Relaxed surfaces of BaBeSi (P63/mmc)

Miller indices refer to the conventional cell with roughly a = 4.1 Å, c = 10.0 Å. A slab's termination, or an adsorbate's site, needn't be the most stable one. Unless it was free, the lattice is the bulk crystal's, which may come from another functional.

A (10-12) slab (10 Ba, 10 Be and 10 Si atoms), relaxed in r2SCAN+rVV10:
30
Lattice="4.1063 0 0 0 12.2071 0 0 0 28.3242" pbc="T T F"
Ba 2.053 10.012 8.053
Si 0 7.459 8.232
Be 2.053 1.069 8.329
Ba 0 4.193 8.346
Si 0 0.632 8.817
Be 2.053 6.732 8.92
Si 2.053 5.203 10.764
Be 0 11.376 10.75
Ba 0 8.043 11.327
Ba 2.053 1.945 11.375
Be 0 4.585 11.742
Si 2.053 10.746 11.673
Be 2.053 9.4 13.635
Si 0 3.279 13.71
Ba 2.053 5.991 14.162
Ba 0 12.095 14.162
Si 0 8.703 14.615
Be 2.053 2.582 14.689
Be 0 7.397 16.582
Si 2.053 1.236 16.651
Ba 2.053 10.037 16.949
Ba 0 3.94 16.997
Be 0 0.606 17.574
Si 2.053 6.779 17.56
Be 2.053 5.251 19.404
Si 0 11.351 19.507
Ba 0 7.79 19.978
Be 2.053 10.914 19.995
Si 0 4.524 20.092
Ba 2.053 1.971 20.272

A (10-13) slab (20 Ba, 20 Be and 20 Si atoms), relaxed in r2SCAN+rVV10:
60
Lattice="8.2126 0 0 2.0532 14.5686 0 0 0 27.9086" pbc="T T F"
Ba 8.216 0.266 7.944
Be 4.109 2.638 8.499
Be 8.215 3.268 8.557
Si 2.009 2.61 8.963
Si 6.21 2.604 8.968
Ba 2.061 6.189 9.116
Ba 6.147 6.161 9.113
Si 2.05 9.45 9.643
Si 6.161 9.352 9.696
Be 8.225 8.549 10.194
Be 4.093 8.56 10.194
Ba 4.174 11.946 10.152
Ba 8.146 11.944 10.16
Be 2.075 0.785 10.516
Be 6.141 0.783 10.519
Si 2.055 14.438 11.193
Si 4.107 0.005 11.33
Si 8.212 6.642 11.642
Ba 8.217 3.342 11.724
Ba 4.103 3.391 11.682
Si 4.105 6.669 11.665
Be 2.052 5.856 12.508
Be 6.16 5.855 12.505
Ba 2.05 9.326 12.832
Be 2.054 12.712 12.795
Ba 6.161 9.333 12.864
Be 6.16 12.771 12.854
Si 4.104 11.898 13.633
Si 8.215 11.904 13.645
Ba 2.053 0.774 13.954
Ba 6.159 0.774 13.954
Si 2.056 4.218 14.275
Si 6.157 4.212 14.264
Ba 8.211 6.783 15.045
Be 8.212 3.345 15.054
Be 4.106 3.404 15.113
Ba 4.109 6.79 15.076
Be 4.108 10.261 15.401
Be 8.212 10.261 15.403
Si 2.054 9.447 16.244
Ba 2.056 12.726 16.226
Ba 6.156 12.774 16.184
Si 6.16 9.474 16.266
Si 8.212 1.543 16.579
Si 4.105 1.678 16.716
Be 2.032 0.763 17.392
Be 6.178 0.765 17.39
Ba 6.227 4.172 17.749
Be 2.067 7.557 17.715
Be 6.147 7.567 17.715
Ba 1.986 4.17 17.756
Si 8.211 6.764 18.212
Si 4.11 6.667 18.266
Ba 4.099 9.928 18.793
Ba 8.225 9.955 18.796
Si 4.15 13.507 18.946
Si 8.162 13.512 18.941
Be 6.157 12.849 19.352
Be 2.05 13.478 19.41
Ba 4.103 1.282 19.965

A (11-24) slab (14 Ba, 14 Be and 14 Si atoms), relaxed in r2SCAN+rVV10:
42
Lattice="7.1123 0 0 0 12.8792 0 0 0 25.2895" pbc="T T F"
Ba 3.626 5.256 7.735
Ba 3.486 11.695 7.735
Si 4.653 2.057 8.131
Si 2.459 8.497 8.131
Be 2.604 1.647 8.486
Be 4.508 8.087 8.486
Ba 0.06 3.818 9.338
Ba 7.053 10.258 9.338
Si 1.061 0.556 9.521
Be 5.831 0.599 9.496
Be 1.282 7.039 9.496
Si 6.052 6.996 9.521
Si 2.428 5.63 10.936
Si 4.684 12.07 10.936
Be 4.792 5.682 10.985
Be 2.321 12.122 10.985
Ba 3.612 2.565 11.285
Ba 3.501 9.004 11.285
Ba 0 1.203 12.645
Be 1.218 4.423 12.645
Si 6.031 4.423 12.645
Ba 0 7.642 12.645
Si 1.081 10.862 12.645
Be 5.895 10.862 12.645
Ba 3.612 6.28 14.005
Ba 3.501 12.72 14.005
Be 4.792 3.163 14.304
Be 2.321 9.602 14.304
Si 2.428 3.215 14.354
Si 4.684 9.655 14.354
Be 1.282 1.806 15.793
Si 6.052 1.849 15.769
Be 5.831 8.246 15.793
Si 1.061 8.289 15.769
Ba 0.06 5.027 15.951
Ba 7.053 11.467 15.951
Be 4.508 0.758 16.804
Be 2.604 7.198 16.804
Si 2.459 0.348 17.159
Si 4.653 6.788 17.159
Ba 3.626 3.59 17.555
Ba 3.486 10.029 17.555

A (10-11) slab (20 Ba, 20 Be and 20 Si atoms), relaxed in r2SCAN+rVV10:
60
Lattice="4.1063 0 0 0 21.0784 0 0 0 32.538" pbc="T T F"
Ba 0 4.773 8.008
Be 0 12.107 8.51
Be 2.053 1.944 8.74
Si 2.053 11.861 9.137
Si 0 1.588 9.335
Ba 0 9.067 9.338
Ba 2.053 19.805 9.361
Si 2.053 6.393 9.94
Si 0 17.406 10.236
Ba 0 14.185 10.939
Be 2.053 16.898 11.048
Be 0 6.081 11.064
Be 2.053 11.169 11.374
Ba 2.053 3.461 11.495
Be 0 0.657 11.603
Si 0 10.823 12.448
Si 2.053 0.303 12.663
Ba 2.053 8.14 12.898
Ba 0 18.735 13.09
Si 2.053 15.873 13.192
Si 0 5.412 13.293
Be 0 15.488 14.247
Be 2.053 5.006 14.421
Ba 2.053 12.742 14.402
Ba 0 2.267 14.693
Be 0 10.06 14.767
Be 2.053 20.656 14.964
Si 2.053 9.684 15.913
Si 0 20.263 16.09
Ba 0 6.939 16.269
Ba 2.053 17.479 16.269
Si 0 14.695 16.448
Si 2.053 4.195 16.626
Be 2.053 14.301 17.574
Be 0 3.819 17.771
Ba 0 11.612 17.845
Ba 2.053 1.137 18.136
Be 2.053 8.873 18.117
Be 0 19.469 18.291
Si 0 8.467 19.245
Si 2.053 19.084 19.347
Ba 0 16.222 19.448
Ba 2.053 5.739 19.64
Si 2.053 13.576 19.875
Si 0 3.056 20.09
Be 0 13.222 20.935
Ba 2.053 10.418 21.044
Be 2.053 2.709 21.164
Be 0 7.798 21.474
Be 2.053 18.059 21.49
Ba 0 20.772 21.599
Si 0 17.551 22.302
Si 2.053 7.485 22.598
Ba 0 4.812 23.2
Si 0 12.291 23.203
Ba 2.053 15.152 23.177
Si 2.053 2.018 23.401
Be 2.053 11.934 23.798
Be 0 1.771 24.028
Ba 0 9.105 24.53

A (20-23) slab (56 Ba, 56 Be and 56 Si atoms), relaxed in r2SCAN+rVV10 with the first 60 atoms held:
168
Lattice="16.4252 0 0 2.0532 22.5284 0 0 0 26.893" pbc="T T F"
Si 4.106 16.414 11.815
Si 8.213 16.414 11.815
Si 12.319 16.414 11.815
Si 16.425 16.414 11.815
Ba 2.053 19.16 11.946
Ba 6.159 19.16 11.946
Ba 10.266 19.16 11.946
Ba 14.372 19.16 11.946
Si 4.106 21.906 12.076
Si 8.213 21.906 12.076
Si 12.319 21.906 12.076
Si 16.425 21.906 12.076
Be 2.053 10.361 12.598
Be 6.159 10.361 12.598
Be 10.266 10.361 12.598
Be 14.372 10.361 12.598
Ba 4.106 13.107 12.729
Ba 8.213 13.107 12.729
Ba 12.319 13.107 12.729
Ba 16.425 13.107 12.729
Be 2.053 15.853 12.859
Be 6.159 15.853 12.859
Be 10.266 15.853 12.859
Be 14.372 15.853 12.859
Si 4.106 4.308 13.381
Si 8.213 4.308 13.381
Si 12.319 4.308 13.381
Si 16.425 4.308 13.381
Ba 2.053 7.054 13.512
Ba 6.159 7.054 13.512
Ba 10.266 7.054 13.512
Ba 14.372 7.054 13.512
Si 4.106 9.8 13.642
Si 8.213 9.8 13.642
Si 12.319 9.8 13.642
Si 16.425 9.8 13.642
Be 4.106 20.783 14.164
Be 8.213 20.783 14.164
Be 12.319 20.783 14.164
Be 16.425 20.783 14.164
Ba 4.106 1.001 14.295
Ba 8.213 1.001 14.295
Ba 12.319 1.001 14.295
Ba 16.425 1.001 14.295
Be 2.053 3.747 14.425
Be 6.159 3.747 14.425
Be 10.266 3.747 14.425
Be 14.372 3.747 14.425
Si 2.053 14.73 14.947
Si 6.159 14.73 14.947
Si 10.266 14.73 14.947
Si 14.372 14.73 14.947
Ba 4.106 17.476 15.078
Ba 8.213 17.476 15.078
Ba 12.319 17.476 15.078
Ba 16.425 17.476 15.078
Si 2.053 20.222 15.208
Si 6.159 20.222 15.208
Si 10.266 20.222 15.208
Si 14.372 20.222 15.208
Ba 9.871 3.115 7.571
Ba 14.515 3.169 7.692
Ba 12.29 20.452 7.884
Ba 4.041 4.464 8.117
Be 2.246 1.398 8.429
Ba 4.098 20.745 8.448
Be 6.504 2.104 8.469
Ba 8.17 20.897 8.549
Ba 16.394 20.986 8.594
Si 0.177 1.003 8.945
Si 6.146 18.229 8.945
Si 10.226 18.235 8.887
Si 14.367 18.25 8.906
Si 2.017 18.268 8.927
Si 8.234 0.757 9.036
Si 12.089 0.978 8.984
Si 4.334 1.224 8.961
Be 7.119 4.542 9.044
Be 12.929 5.582 9.173
Be 16.758 5.346 9.408
Si 9.001 5.508 9.458
Ba 2.036 15.049 9.545
Ba 6.162 15.027 9.535
Ba 10.266 15.039 9.548
Ba 14.366 15.05 9.527
Be 11.046 5.694 9.633
Be 4.077 17.639 9.715
Be 8.202 17.633 9.726
Be 12.294 17.653 9.712
Be 16.405 17.652 9.725
Be 4.104 11.925 9.843
Be 12.313 11.942 9.844
Be 16.424 11.943 9.848
Be 8.21 11.89 9.851
Be 10.201 0.274 10.021
Ba 8.175 8.665 10.144
Si 14.765 5.78 10.167
Ba 4.095 8.727 10.247
Ba 16.455 8.75 10.219
Ba 12.354 8.763 10.202
Si 2.092 5.971 10.394
Si 5.932 5.962 10.36
Si 2.051 11.5 10.415
Si 6.155 11.48 10.414
Si 10.264 11.47 10.409
Si 14.369 11.493 10.402
Be 10.306 22.348 11.038
Be 2.096 22.407 11.011
Be 14.294 22.447 10.953
Be 6.166 22.458 10.994
Ba 14.394 2.574 11.167
Ba 1.991 2.714 11.214
Ba 10.284 3.055 11.235
Be 12.627 5.324 11.228
Ba 6.214 2.628 11.333
Be 7.843 5.317 11.331
Be 4.013 5.369 11.371
Be 16.522 5.351 11.458
Be 8.182 8.719 15.548
Be 12.313 8.632 15.698
Be 16.399 8.614 15.704
Be 4.106 8.738 15.716
Ba 1.946 11.258 15.797
Be 8.201 14.248 15.777
Be 16.407 14.216 15.815
Ba 6.154 11.493 16
Be 4.004 14.171 16.013
Be 12.251 14.281 15.999
Ba 10.259 11.285 16.103
Ba 14.276 11.365 16.171
Si 2.057 2.618 16.6
Si 6.157 2.565 16.598
Si 10.257 2.623 16.569
Si 14.369 2.645 16.58
Si 10.118 8.023 16.635
Si 14.34 7.988 16.562
Si 2.103 8.074 16.703
Ba 8.155 5.285 16.827
Ba 4.118 5.398 16.79
Si 6.204 8.246 16.791
Ba 12.293 5.528 17.024
Ba 16.445 5.554 17.044
Be 12.316 2.256 17.134
Be 16.422 2.27 17.15
Be 8.214 2.116 17.154
Be 4.103 2.182 17.172
Si 1.579 14.173 17.3
Si 9.721 14.426 17.3
Be 2.117 19.005 17.303
Be 6.258 18.989 17.285
Be 10.348 19.008 17.298
Be 14.458 19.021 17.281
Ba 4.128 21.593 17.474
Ba 8.228 21.596 17.491
Ba 12.342 21.623 17.481
Ba 16.441 21.614 17.466
Be 8.221 8.428 17.562
Si 3.638 13.185 18.012
Si 11.785 13.725 18.121
Si 4.253 18.415 18.109
Si 12.465 18.455 18.127
Si 8.287 18.405 18.161
Si 16.492 18.433 18.156
Ba 6.327 15.627 18.291
Ba 14.516 15.678 18.314
Ba 3.916 9.536 18.881
Ba 2.235 16.503 19.466
Ba 10.486 16.62 19.611
